Relaxed point defects in Ga3LiBeMg2Te8 (P-4)

Each is one defect in a periodic cell, named by the atoms that it adds and removes. Nearby atoms may have rearranged, and its site needn't be the most stable one. Unless it was free, the lattice is the bulk crystal's, which may come from another functional.

Te in place of one Mg atom (Be4Ga12Li4Mg7Te33, charge +1, atomic moments summing to 0.6 μB), loosely relaxed in r2SCAN:
60
Lattice="-12.4906 0 0 0 -12.4906 0 -6.2453 -6.2453 11.7847" pbc="T T T"
Ga -0.004 -12.475 0.009
Ga -6.315 -12.446 0.034
Ga -6.327 -6.249 0.034
Ga -0.009 -6.247 0.015
Te -10.983 -10.787 1.35
Te -10.965 -4.554 1.335
Te -4.782 -4.551 1.324
Te -7.795 -1.691 1.329
Te -4.742 -10.815 1.35
Te -7.793 -7.966 1.363
Te -1.536 -7.912 1.355
Te -1.498 -1.676 1.37
Mg -9.377 -12.474 2.906
Mg -3.128 -12.497 2.922
Mg -9.376 -6.246 2.912
Mg -3.138 -6.215 2.902
Ga -12.507 -9.358 2.958
Ga -6.225 -9.349 2.964
Ga -12.469 -3.115 2.975
Ga -6.263 -3.108 2.956
Te -10.87 -14.201 4.532
Te -4.641 -14.229 4.512
Te -14.116 -10.752 4.515
Te -7.845 -10.749 4.507
Te -10.902 -7.955 4.518
Te -4.623 -7.956 4.523
Te -14.097 -4.513 4.514
Te -7.867 -4.511 4.505
Li -12.57 -12.526 5.841
Be -9.315 -9.285 5.813
Li -6.257 -12.507 5.862
Be -3.148 -9.386 5.889
Li -12.494 -6.246 5.903
Li -6.252 -6.24 5.856
Be -9.362 -3.121 5.88
Be -3.127 -3.131 5.872
Te -10.607 -11.019 7.071
Te -7.935 -14.136 7.246
Te -4.577 -10.877 7.236
Te -14.268 -7.834 7.222
Te -10.786 -4.602 7.238
Te -4.523 -4.649 7.219
Te -14.251 -14.091 7.252
Te -7.973 -7.825 7.253
Ga -9.291 -12.56 8.835
Ga -15.727 -12.532 8.768
Ga -15.658 -6.257 8.803
Ga -9.306 -6.124 8.757
Mg -12.513 -15.598 8.853
Mg -6.201 -15.632 8.851
Mg -6.259 -9.354 8.869
Te -12.099 -9.679 9.168
Te -14.193 -17.229 10.396
Te -7.9 -17.166 10.437
Te -10.87 -13.956 10.42
Te -7.938 -10.976 10.432
Te -17.072 -7.752 10.439
Te -17.072 -14.028 10.457
Te -14.419 -11.045 10.535
Te -10.594 -7.543 10.595

Te in place of one Be atom (Be3Ga12Li4Mg8Te33, charge +1, atomic moments summing to 0.6 μB), loosely relaxed in r2SCAN:
60
Lattice="-12.4906 0 0 0 -12.4906 0 -6.2453 -6.2453 11.7847" pbc="T T T"
Ga -0.04 -12.467 0.014
Ga -6.261 -6.239 0.007
Te -4.613 -10.839 1.249
Te -11.027 -10.754 1.322
Te -7.779 -7.937 1.318
Te -1.565 -7.886 1.339
Te -11.015 -4.553 1.318
Te -4.741 -4.558 1.343
Te -7.724 -1.739 1.266
Te -1.551 -1.676 1.342
Mg -9.481 -12.603 2.702
Ga -6.103 -9.317 2.774
Ga -12.552 -9.334 2.934
Mg -9.386 -6.233 2.87
Mg -3.13 -6.21 2.932
Ga -12.527 -3.133 2.94
Mg -3.132 -12.509 2.954
Ga -6.248 -3.12 2.957
Te -7.523 -11.121 4.075
Te -10.945 -7.931 4.446
Te -4.625 -14.264 4.54
Te -10.889 -14.225 4.467
Te -14.129 -10.732 4.518
Te -4.649 -7.984 4.496
Te -14.089 -4.524 4.537
Te -7.897 -4.498 4.487
Li -12.594 -12.579 5.735
Li -6.158 -6.122 5.732
Be -3.144 -9.362 5.897
Li -12.502 -6.255 5.918
Be -15.595 -3.142 5.91
Be -9.389 -3.11 5.868
Li -6.171 -12.556 5.957
Te -8.87 -9.802 6.262
Te -8.031 -14.066 7.239
Te -10.806 -4.593 7.24
Te -14.241 -14.078 7.261
Te -4.554 -10.839 7.277
Te -14.269 -7.818 7.254
Te -4.529 -4.615 7.273
Te -11.119 -11.162 7.522
Te -7.646 -7.447 7.558
Mg -6.273 -15.579 8.83
Ga -15.647 -12.474 8.812
Ga -15.651 -6.225 8.844
Mg -12.525 -15.588 8.868
Ga -9.43 -12.625 8.94
Ga -9.433 -6.066 8.905
Mg -6.181 -9.362 9.007
Mg -12.62 -9.261 8.957
Te -14.171 -17.219 10.436
Te -17.089 -13.987 10.419
Te -7.997 -10.978 10.417
Te -10.776 -7.744 10.407
Te -7.937 -17.114 10.494
Te -14.219 -10.984 10.461
Te -17.003 -7.723 10.547
Te -10.836 -14.111 10.559
Ga -6.287 -12.476 11.762
Ga -12.475 -6.243 11.758

Te in place of one Ga atom (Be4Ga11Li4Mg8Te33, charge +3), relaxed in r2SCAN:
60
Lattice="-12.4906 0 0 0 -12.4906 0 -6.2453 -6.2453 11.7847" pbc="T T T"
Ga -6.21 -6.133 0.153
Ga -6.283 -0.132 0.185
Te -10.372 -10.862 0.777
Te -1.978 -7.939 0.942
Te -4.787 -10.82 1.359
Te -7.722 -7.905 1.369
Te -11.118 -4.695 1.357
Te -4.709 -4.438 1.435
Te -7.788 -1.837 1.433
Te -1.349 -1.528 1.353
Te -12.488 -9.384 2.8
Mg -9.283 -12.542 2.91
Mg -3.172 -12.542 2.868
Mg -9.342 -6.21 2.889
Mg -3.165 -6.189 2.924
Ga -6.245 -9.355 3.021
Ga -12.48 -3.109 2.958
Ga -6.248 -3.139 3.125
Te -10.889 -14.194 4.503
Te -7.831 -10.804 4.548
Te -4.64 -7.925 4.543
Te -14.076 -4.509 4.503
Te -4.58 -14.23 4.603
Te -14.202 -10.757 4.597
Te -10.826 -7.998 4.611
Te -7.933 -4.516 4.608
Li -12.524 -12.581 5.916
Li -6.199 -12.511 5.918
Be -9.38 -9.541 5.942
Be -15.594 -9.212 5.93
Li -6.287 -6.234 5.897
Li -12.459 -6.137 5.913
Be -15.554 -3.166 5.945
Be -9.439 -15.562 5.951
Te -4.388 -10.899 7.169
Te -8.126 -7.806 7.157
Te -4.528 -4.66 7.248
Te -7.995 -14.059 7.255
Te -10.863 -10.93 7.275
Te -14.129 -7.782 7.26
Te -14.175 -14.159 7.401
Te -10.851 -4.542 7.421
Mg -6.289 -9.388 8.593
Ga -15.739 -6.368 8.747
Mg -6.251 -15.598 8.796
Ga -9.318 -12.406 8.788
Ga -15.582 -12.47 8.856
Mg -12.492 -9.353 8.921
Ga -9.424 -6.231 8.852
Mg -12.493 -15.556 9.147
Te -7.976 -10.786 10.328
Te -17.028 -8.023 10.287
Te -7.813 -17.299 10.386
Te -17.149 -13.931 10.395
Te -14.141 -10.986 10.484
Te -10.831 -7.733 10.497
Te -14.387 -17.417 10.62
Te -10.635 -13.866 10.625
Ga -6.421 -12.431 11.63
Ga -18.532 -6.343 11.57

Li in place of one Te atom (Be4Ga12Li5Mg8Te31, charge +1), relaxed in r2SCAN:
60
Lattice="-12.4906 0 0 0 -12.4906 0 -6.2453 -6.2453 11.7847" pbc="T T T"
Li -9.341 -9.39 0.048
Ga -0.087 -6.23 0.024
Ga -6.199 -0.074 0.048
Ga -12.597 -11.899 0.506
Te -1.56 -7.971 1.288
Te -11.028 -4.573 1.348
Te -7.762 -1.783 1.326
Te -4.738 -10.849 1.383
Te -4.68 -4.608 1.363
Te -1.512 -1.554 1.359
Te -7.684 -7.823 1.507
Ga -12.583 -9.875 2.496
Mg -3.09 -6.314 2.944
Ga -12.573 -3.117 2.928
Mg -3.233 -12.599 3.009
Ga -6.193 -9.419 3.021
Mg -9.538 -6.295 3.004
Ga -6.258 -3.253 2.966
Mg -8.884 -12.958 3.421
Te -10.989 -8.335 4.237
Te -14.18 -10.817 4.456
Te -7.927 -4.576 4.53
Te -14.118 -4.535 4.532
Te -10.975 -14.269 4.565
Te -4.746 -14.301 4.581
Te -7.795 -10.774 4.607
Te -4.641 -7.981 4.564
Li -12.486 -6.447 5.722
Li -12.566 -12.474 5.867
Be -15.611 -9.366 5.915
Be -9.449 -9.417 5.865
Li -6.298 -6.286 5.917
Be -9.441 -3.196 5.904
Be -3.17 -3.173 5.902
Li -6.184 -12.476 6.06
Te -14.27 -14.105 7.24
Te -8.059 -14.098 7.211
Te -10.813 -4.772 7.204
Te -10.837 -10.899 7.259
Te -8.029 -7.89 7.269
Te -14.26 -7.85 7.307
Te -4.563 -4.661 7.277
Te -4.525 -10.769 7.393
Mg -12.441 -15.597 8.746
Mg -6.37 -15.667 8.802
Ga -15.594 -12.471 8.811
Ga -9.408 -12.472 8.81
Mg -12.519 -9.366 8.89
Ga -15.715 -6.264 8.877
Ga -9.372 -6.266 8.858
Mg -6.24 -9.167 9.057
Te -14.041 -17.293 10.346
Te -17.198 -13.975 10.338
Te -10.816 -14.036 10.411
Te -7.958 -10.952 10.422
Te -8.075 -17.097 10.462
Te -14.187 -11.003 10.472
Te -10.781 -7.819 10.474
Te -17.206 -7.374 10.713
Ga -12.442 -12.488 11.747

Li in place of one Te atom (Be4Ga12Li5Mg8Te31, charge +3), loosely relaxed in r2SCAN:
60
Lattice="-12.4906 0 0 0 -12.4906 0 -6.2453 -6.2453 11.7847" pbc="T T T"
Li -9.355 -9.352 0.031
Ga -0.076 -6.217 0.01
Ga -6.25 -0.057 0.079
Te -4.77 -10.779 1.331
Te -1.564 -7.977 1.337
Te -11.007 -4.551 1.284
Te -4.684 -4.573 1.308
Te -7.785 -1.749 1.381
Te -1.602 -1.708 1.397
Te -7.684 -7.817 1.508
Mg -3.186 -12.432 2.913
Mg -3.2 -6.261 2.941
Mg -9.397 -6.124 2.925
Ga -12.522 -3.201 2.934
Ga -6.198 -3.192 2.936
Ga -6.208 -9.408 3.033
Ga -12.843 -8.904 3.387
Mg -8.701 -13.134 3.712
Te -4.652 -14.219 4.502
Te -10.797 -7.963 4.538
Te -14.134 -4.553 4.505
Te -7.859 -4.497 4.544
Te -11.014 -14.285 4.564
Te -14.123 -10.768 4.585
Te -7.835 -10.722 4.608
Te -4.639 -8.002 4.577
Li -12.503 -12.494 5.938
Li -12.53 -6.264 5.901
Li -6.302 -6.294 5.885
Be -9.458 -3.172 5.892
Be -3.139 -3.128 5.865
Li -6.187 -12.485 5.965
Be -15.644 -9.377 5.967
Be -9.379 -9.415 6.019
Te -14.25 -14.112 7.25
Te -8.064 -14.074 7.169
Te -4.557 -4.658 7.194
Te -10.832 -10.882 7.293
Te -4.515 -10.897 7.312
Te -14.231 -7.873 7.285
Te -8.008 -7.853 7.317
Te -10.826 -4.676 7.253
Mg -6.347 -15.674 8.709
Ga -15.684 -6.253 8.74
Mg -12.488 -15.588 8.832
Ga -15.59 -12.509 8.819
Ga -9.421 -12.49 8.807
Ga -9.499 -6.287 8.815
Mg -12.536 -9.384 8.927
Mg -6.276 -9.435 8.866
Te -17.241 -14.001 10.323
Te -14.124 -17.327 10.355
Te -7.992 -17.226 10.41
Te -10.782 -14.053 10.437
Te -7.998 -10.982 10.437
Te -14.198 -11.032 10.483
Te -17.015 -7.802 10.46
Te -10.83 -7.801 10.498
Ga -6.621 -6.673 11.353
Ga -12.437 -12.499 11.754

Li in place of one Te atom (Be4Ga12Li5Mg8Te31, charge -1), relaxed in r2SCAN:
60
Lattice="-12.4906 0 0 0 -12.4906 0 -6.2453 -6.2453 11.7847" pbc="T T T"
Ga -0.096 -6.236 0.102
Ga -6.315 -0.042 0.067
Ga -11.843 -12.487 0.347
Li -9.91 -9.696 0.38
Te -1.391 -1.627 1.314
Te -4.788 -10.828 1.36
Te -7.85 -7.883 1.449
Te -11.008 -4.559 1.397
Te -4.833 -4.599 1.405
Te -7.903 -1.592 1.442
Te -1.371 -8 1.476
Mg -10.002 -12.217 2.609
Ga -11.919 -9.627 2.817
Mg -3.02 -12.49 2.896
Mg -3.117 -6.345 2.898
Ga -6.333 -9.449 2.987
Ga -12.574 -3.12 2.989
Ga -6.327 -3.061 2.983
Mg -9.454 -6.19 3.073
Te -8.115 -10.796 4.383
Te -14.022 -10.728 4.415
Te -10.941 -14.173 4.497
Te -4.625 -14.206 4.489
Te -4.701 -8.048 4.517
Te -14.15 -4.562 4.537
Te -7.885 -4.452 4.594
Te -10.898 -7.868 4.686
Li -6.367 -12.491 5.743
Be -3.093 -9.449 5.806
Be -9.415 -15.539 5.931
Li -12.562 -12.463 5.889
Be -9.393 -9.292 5.928
Li -6.273 -6.269 5.885
Be -3.164 -3.158 5.879
Li -12.478 -6.163 5.988
Te -4.548 -10.961 7.161
Te -14.23 -7.87 7.168
Te -14.228 -14.148 7.264
Te -8.008 -14.054 7.295
Te -10.801 -10.864 7.288
Te -7.941 -7.869 7.325
Te -4.571 -4.646 7.265
Te -10.713 -4.617 7.396
Ga -15.632 -12.517 8.765
Mg -6.23 -9.456 8.837
Ga -15.698 -6.372 8.75
Mg -6.364 -15.687 8.876
Mg -12.506 -15.615 8.922
Ga -9.415 -12.458 8.866
Mg -12.534 -9.333 8.853
Ga -9.243 -6.232 8.971
Te -16.954 -7.97 10.331
Te -14.247 -17.295 10.407
Te -17.194 -13.972 10.38
Te -14.231 -10.992 10.409
Te -10.833 -14.008 10.5
Te -7.964 -10.953 10.472
Te -10.856 -7.754 10.473
Te -7.674 -17.371 10.628
Ga -12.565 -12.493 11.772

Li in place of one Te atom (Be4Ga12Li5Mg8Te31, charge +2, atomic moments summing to 0.5 μB), relaxed in r2SCAN:
60
Lattice="-12.4906 0 0 0 -12.4906 0 -6.2453 -6.2453 11.7847" pbc="T T T"
Li -9.353 -9.374 0.024
Ga -0.066 -6.201 0.022
Ga -6.206 -0.034 0.055
Te -1.568 -7.965 1.346
Te -4.692 -4.57 1.299
Te -11.025 -4.539 1.328
Te -7.742 -1.741 1.349
Te -4.741 -10.786 1.367
Te -7.698 -7.824 1.508
Te -1.667 -1.752 1.473
Mg -3.198 -6.24 2.944
Mg -9.402 -6.116 2.937
Ga -6.187 -3.178 2.95
Mg -3.167 -12.472 2.951
Ga -6.202 -9.404 3.036
Ga -12.581 -3.172 2.953
Ga -12.857 -8.898 3.399
Mg -8.818 -13.02 3.527
Te -10.997 -14.265 4.549
Te -10.788 -7.977 4.529
Te -7.851 -4.49 4.543
Te -4.662 -14.235 4.551
Te -14.12 -10.77 4.603
Te -7.844 -10.727 4.6
Te -4.633 -7.996 4.582
Te -14.129 -4.578 4.55
Li -12.478 -12.487 5.949
Li -12.512 -6.283 5.893
Li -6.281 -6.276 5.901
Be -3.141 -3.154 5.895
Be -9.438 -3.138 5.887
Li -6.217 -12.492 5.961
Be -15.644 -9.386 5.981
Be -9.37 -9.408 6.033
Te -14.25 -14.098 7.247
Te -8.037 -14.086 7.204
Te -4.537 -4.667 7.249
Te -10.84 -4.648 7.199
Te -10.811 -10.882 7.316
Te -4.549 -10.885 7.313
Te -14.214 -7.879 7.271
Te -8.007 -7.83 7.307
Mg -6.365 -15.714 8.761
Mg -12.464 -15.566 8.815
Ga -15.608 -12.496 8.811
Ga -9.385 -12.498 8.826
Ga -15.665 -6.297 8.785
Ga -9.466 -6.182 8.804
Mg -12.527 -9.371 8.933
Mg -6.212 -9.322 8.937
Te -14.075 -17.304 10.339
Te -17.238 -13.992 10.331
Te -7.983 -17.232 10.448
Te -7.965 -10.969 10.427
Te -10.778 -14.049 10.45
Te -14.206 -11.029 10.479
Te -16.914 -7.774 10.529
Te -10.8 -7.766 10.458
Ga -6.972 -7.134 10.933
Ga -12.447 -12.499 11.753

Mg in place of one Te atom (Be4Ga12Li4Mg9Te31, charge +2), loosely relaxed in r2SCAN:
60
Lattice="-12.4906 0 0 0 -12.4906 0 -6.2453 -6.2453 11.7847" pbc="T T T"
Ga -0.093 -6.192 0.021
Ga -6.26 -0.059 0.074
Ga -12.27 -11.935 0.268
Mg -9.892 -9.686 0.277
Te -1.549 -7.965 1.268
Te -11.009 -4.551 1.322
Te -7.808 -1.781 1.332
Te -1.323 -1.412 1.309
Te -4.779 -10.818 1.355
Te -4.785 -4.678 1.36
Te -7.855 -7.954 1.458
Ga -12.473 -9.51 2.72
Mg -3.157 -12.544 2.9
Mg -3.128 -6.317 2.927
Ga -12.548 -3.086 2.898
Ga -6.24 -9.444 3.022
Mg -9.486 -6.196 2.997
Ga -6.267 -3.215 2.967
Mg -8.917 -12.982 3.455
Te -14.08 -10.789 4.402
Te -10.913 -8.142 4.399
Te -14.141 -4.503 4.449
Te -4.695 -14.243 4.497
Te -4.655 -8.008 4.543
Te -10.989 -14.292 4.602
Te -7.843 -10.772 4.611
Te -7.902 -4.538 4.571
Li -12.52 -6.29 5.764
Be -3.169 -3.145 5.839
Li -12.542 -12.464 5.88
Be -15.571 -9.366 5.869
Be -9.422 -9.398 5.944
Li -6.287 -6.293 5.904
Li -6.192 -12.496 6.003
Be -9.458 -3.191 5.951
Te -14.249 -14.123 7.214
Te -8.073 -14.075 7.217
Te -14.212 -7.837 7.246
Te -4.554 -4.641 7.213
Te -10.843 -10.881 7.285
Te -4.486 -10.819 7.314
Te -8.021 -7.868 7.291
Te -10.816 -4.755 7.291
Mg -6.393 -15.689 8.745
Mg -12.486 -15.591 8.81
Ga -15.563 -12.494 8.769
Ga -9.423 -12.464 8.83
Ga -15.698 -6.272 8.767
Mg -12.532 -9.351 8.906
Ga -9.37 -6.281 8.912
Mg -6.233 -9.254 8.961
Te -17.227 -13.989 10.323
Te -14.188 -17.259 10.418
Te -10.823 -14.044 10.442
Te -7.97 -10.93 10.43
Te -7.986 -17.134 10.479
Te -14.227 -11.016 10.46
Te -10.826 -7.804 10.523
Te -17.094 -7.532 10.547
Ga -12.54 -12.552 11.731

Mg in place of one Te atom (Be4Ga12Li4Mg9Te31, charge +4), relaxed in r2SCAN:
60
Lattice="-12.4906 0 0 0 -12.4906 0 -6.2453 -6.2453 11.7847" pbc="T T T"
Ga -0.114 -6.189 0.092
Ga -6.187 -0.087 0.116
Te -4.754 -10.769 1.335
Te -1.566 -8 1.348
Te -11.012 -4.527 1.302
Te -4.69 -4.549 1.316
Te -7.767 -1.773 1.329
Te -1.631 -1.72 1.417
Te -7.633 -7.731 1.604
Mg -3.18 -12.429 2.939
Mg -3.206 -6.263 2.931
Mg -9.466 -6.077 3
Ga -12.54 -3.191 2.959
Ga -6.201 -3.17 2.959
Ga -6.193 -9.477 3.08
Mg -8.908 -12.976 3.432
Ga -12.844 -8.91 3.406
Te -4.65 -14.213 4.513
Te -14.137 -4.567 4.513
Te -7.846 -4.483 4.549
Te -11.006 -14.272 4.566
Te -14.124 -10.771 4.607
Te -7.882 -10.753 4.598
Te -10.808 -7.967 4.568
Te -4.655 -7.999 4.571
Li -6.235 -12.523 5.945
Li -12.548 -6.264 5.923
Li -6.32 -6.301 5.879
Be -9.42 -3.14 5.891
Be -3.146 -3.139 5.85
Li -12.499 -12.499 5.953
Be -9.391 -9.419 6.039
Be -3.175 -9.38 5.96
Te -14.251 -14.133 7.249
Te -8.059 -14.077 7.226
Te -10.798 -4.68 7.213
Te -4.584 -4.65 7.185
Te -10.829 -10.896 7.317
Te -4.554 -10.901 7.28
Te -14.263 -7.877 7.288
Te -7.999 -7.867 7.319
Mg -6.403 -15.733 8.712
Ga -15.771 -6.289 8.707
Mg -12.413 -15.568 8.771
Ga -15.566 -12.462 8.753
Ga -9.419 -12.5 8.835
Ga -9.485 -6.284 8.798
Mg -12.55 -9.384 8.915
Mg -6.272 -9.435 8.883
Te -14.048 -17.394 10.269
Te -17.306 -13.936 10.26
Te -8.025 -17.23 10.439
Te -7.987 -10.984 10.45
Te -10.791 -14.058 10.466
Te -14.237 -11.006 10.479
Te -17.022 -7.799 10.49
Te -10.826 -7.806 10.464
Ga -6.649 -6.685 11.371
Mg -15.304 -15.318 11.504
Ga -12.418 -12.434 11.714

Mg in place of one Te atom (Be4Ga12Li4Mg9Te31, charge -2), relaxed in r2SCAN:
60
Lattice="-12.4906 0 0 0 -12.4906 0 -6.2453 -6.2453 11.7847" pbc="T T T"
Ga -12.419 -12.449 0.027
Ga -0.021 -6.234 0.026
Te -1.635 -7.946 1.225
Te -4.749 -10.908 1.328
Te -4.827 -4.598 1.293
Te -1.48 -1.673 1.326
Te -10.912 -4.652 1.444
Te -7.796 -1.668 1.403
Te -11.105 -10.746 1.498
Te -7.897 -7.866 1.475
Mg -3.133 -6.234 2.796
Mg -3.185 -12.588 2.9
Mg -9.436 -12.434 2.945
Ga -6.218 -9.335 2.872
Ga -12.452 -3.121 2.926
Ga -6.249 -3.133 2.963
Ga -12.724 -9.126 3.172
Mg -9.381 -6.211 3.279
Mg -10.563 -8.488 4.41
Te -14.105 -4.53 4.449
Te -4.64 -14.267 4.549
Te -10.887 -14.23 4.548
Te -14.336 -10.841 4.495
Te -7.724 -10.768 4.486
Te -4.628 -7.952 4.458
Te -7.784 -4.427 4.634
Li -12.391 -6.29 5.601
Li -12.519 -12.398 5.784
Be -3.201 -9.406 5.88
Li -6.155 -6.206 5.858
Be -15.579 -3.151 5.883
Be -9.331 -15.556 5.978
Li -6.299 -12.594 5.996
Be -8.796 -9.357 6.115
Te -10.85 -10.325 6.587
Te -14.219 -7.831 7.149
Te -14.181 -14.102 7.221
Te -10.757 -4.727 7.198
Te -4.583 -10.869 7.304
Te -4.512 -4.595 7.281
Te -8.177 -13.971 7.383
Te -7.682 -7.774 7.458
Mg -12.406 -9.374 8.675
Mg -12.483 -15.671 8.839
Mg -6.339 -15.494 8.79
Ga -15.627 -12.512 8.783
Ga -15.6 -6.254 8.775
Ga -9.346 -6.248 8.841
Ga -9.97 -12.243 8.919
Mg -6.154 -9.442 9.126
Te -14.051 -11.023 10.281
Te -14.177 -17.246 10.404
Te -7.891 -17.218 10.423
Te -17.057 -14.009 10.42
Te -10.811 -7.815 10.4
Te -7.906 -10.995 10.496
Te -16.925 -7.737 10.504
Te -10.92 -14.309 10.615
Ga -12.553 -12.663 11.76
Ga -12.527 -6.3 11.75

Mg in place of one Te atom (Be4Ga12Li4Mg9Te31, charge +1, atomic moments summing to 0.6 μB), relaxed in r2SCAN:
60
Lattice="-12.4906 0 0 0 -12.4906 0 -6.2453 -6.2453 11.7847" pbc="T T T"
Ga -0.132 -6.207 0.048
Ga -6.295 -12.52 0.062
Ga -12.1 -12.095 0.059
Mg -10.226 -9.873 0.441
Te -11.011 -4.57 1.333
Te -1.272 -1.405 1.271
Te -4.789 -10.82 1.359
Te -7.912 -7.992 1.439
Te -1.506 -7.956 1.364
Te -4.821 -4.698 1.369
Te -7.812 -1.759 1.354
Ga -12.183 -9.446 2.716
Mg -3.049 -12.475 2.885
Mg -3.131 -6.316 2.933
Ga -12.543 -3.073 2.875
Ga -6.266 -9.421 2.997
Mg -9.453 -6.19 3.02
Ga -6.249 -3.182 2.973
Mg -8.965 -12.936 3.443
Te -13.99 -10.706 4.36
Te -14.155 -4.472 4.436
Te -4.649 -14.199 4.462
Te -4.672 -8.016 4.543
Te -11.003 -14.281 4.611
Te -7.887 -10.732 4.597
Te -10.89 -7.97 4.57
Te -7.886 -4.497 4.581
Be -15.538 -9.396 5.819
Li -12.543 -6.198 5.804
Be -3.164 -3.121 5.842
Li -6.223 -12.497 5.936
Li -12.569 -12.432 5.88
Li -6.29 -6.283 5.908
Be -9.423 -9.327 5.977
Be -9.465 -3.165 5.962
Te -14.242 -14.125 7.239
Te -8.073 -14.062 7.232
Te -4.472 -10.884 7.245
Te -14.196 -7.836 7.196
Te -4.55 -4.635 7.214
Te -10.836 -10.869 7.288
Te -8.001 -7.856 7.328
Te -10.827 -4.712 7.321
Ga -15.682 -6.312 8.734
Mg -6.393 -15.686 8.755
Ga -15.602 -12.527 8.788
Ga -9.444 -12.463 8.85
Mg -12.529 -15.613 8.874
Mg -12.55 -9.353 8.888
Mg -6.229 -9.365 8.881
Ga -9.381 -6.264 8.913
Te -17.246 -14.013 10.366
Te -14.235 -11.032 10.446
Te -7.983 -10.931 10.432
Te -17.018 -7.752 10.41
Te -14.277 -17.261 10.455
Te -7.933 -17.2 10.467
Te -10.838 -14.05 10.466
Te -10.866 -7.786 10.509
Ga -12.588 -12.585 11.755

Be in place of one Te atom (Be5Ga12Li4Mg8Te31, charge +2), loosely relaxed in r2SCAN:
60
Lattice="-12.4906 0 0 0 -12.4906 0 -6.2453 -6.2453 11.7847" pbc="T T T"
Ga -6.113 -6.278 0.074
Ga -12.441 -11.951 0.588
Te -1.515 -8.015 1.342
Te -10.985 -4.654 1.313
Te -7.601 -1.691 1.335
Te -1.426 -1.586 1.344
Te -4.563 -10.804 1.393
Te -7.629 -7.971 1.36
Te -4.554 -4.603 1.351
Ga -12.463 -9.993 2.544
Mg -9.396 -6.378 2.885
Ga -6.149 -3.234 2.941
Ga -12.458 -3.144 2.904
Mg -3.061 -12.634 3.049
Ga -6.081 -9.266 3.017
Mg -3.034 -6.256 3.017
Mg -8.705 -12.933 3.481
Te -10.885 -8.373 4.187
Te -7.85 -4.6 4.446
Te -10.863 -14.257 4.514
Te -14.09 -10.826 4.521
Te -4.634 -14.308 4.576
Te -7.594 -10.726 4.612
Te -4.526 -7.941 4.633
Te -13.988 -4.525 4.551
Li -12.389 -6.494 5.691
Be -9.327 -9.425 5.83
Be -9.354 -3.212 5.833
Li -12.461 -12.518 5.886
Li -6.231 -6.239 5.929
Be -15.554 -3.168 5.921
Be -15.507 -9.347 6
Li -6.017 -12.444 6.062
Te -7.921 -14.13 7.139
Te -10.716 -10.922 7.229
Te -10.764 -4.738 7.163
Te -14.193 -14.089 7.268
Te -7.959 -7.852 7.281
Te -4.45 -4.675 7.283
Te -14.141 -7.823 7.37
Te -4.418 -10.757 7.473
Ga -9.225 -12.483 8.715
Mg -12.49 -15.713 8.756
Mg -6.144 -15.555 8.78
Ga -9.384 -6.246 8.793
Ga -15.518 -12.491 8.897
Mg -12.388 -9.384 8.89
Ga -15.579 -6.214 8.949
Mg -6.168 -9.141 9.073
Te -10.747 -14.061 10.33
Te -7.89 -17.099 10.428
Te -7.889 -10.991 10.404
Te -14.107 -17.153 10.51
Te -16.988 -14.067 10.474
Te -14.013 -11.027 10.492
Te -10.693 -7.757 10.479
Te -17.132 -7.363 10.737
Ga -12.392 -18.701 11.727
Be -9.335 -15.577 11.721
Ga -6.235 -12.541 11.694

Be in place of one Te atom (Be5Ga12Li4Mg8Te31, charge +4), relaxed in r2SCAN:
60
Lattice="-12.4906 0 0 0 -12.4906 0 -6.2453 -6.2453 11.7847" pbc="T T T"
Ga -6.196 -6.42 0.013
Be -9.397 -9.311 0.072
Ga -0.037 -6.254 0.054
Ga -6.328 -12.431 0.167
Te -11.194 -4.389 1.25
Te -1.666 -7.818 1.391
Te -4.828 -4.615 1.398
Te -1.569 -1.556 1.412
Te -10.957 -10.778 1.464
Te -4.839 -10.723 1.478
Te -7.906 -7.908 1.512
Te -7.808 -1.651 1.503
Mg -8.664 -5.13 1.867
Ga -12.941 -9.58 2.697
Mg -3.189 -12.43 2.991
Ga -12.609 -3.044 3.023
Mg -9.401 -12.551 3.141
Mg -3.265 -6.182 3.083
Ga -6.215 -3.068 3.103
Ga -6.31 -9.392 3.17
Te -7.918 -4.524 4.472
Te -10.965 -14.259 4.615
Te -4.618 -14.172 4.61
Te -14.142 -4.489 4.57
Te -14.088 -10.739 4.653
Te -7.964 -10.736 4.689
Te -4.702 -7.981 4.665
Li -12.573 -6.208 5.937
Li -6.339 -6.227 5.9
Be -9.418 -3.173 5.908
Be -15.611 -15.576 5.952
Li -12.434 -12.471 5.968
Li -6.267 -12.493 5.982
Be -15.659 -9.333 6.035
Be -9.028 -9.646 6.522
Te -4.579 -4.595 7.236
Te -14.207 -14.053 7.299
Te -8.04 -14.114 7.254
Te -10.781 -4.728 7.275
Te -4.535 -10.9 7.382
Te -14.234 -7.819 7.369
Te -10.842 -10.858 7.468
Te -7.94 -7.789 7.464
Mg -6.363 -15.683 8.82
Mg -12.467 -15.605 8.815
Ga -15.751 -6.183 8.818
Ga -9.403 -12.576 8.894
Ga -15.591 -12.509 8.876
Mg -6.207 -9.376 9.036
Ga -9.453 -6.232 8.972
Mg -12.551 -9.283 9.068
Te -7.972 -17.177 10.53
Te -14.239 -17.123 10.477
Te -10.769 -14.16 10.501
Te -17.108 -14.088 10.463
Te -7.958 -11.051 10.466
Te -16.975 -7.72 10.538
Te -14.18 -11.077 10.604
Te -10.889 -7.691 10.626
Ga -6.283 -6.265 11.74
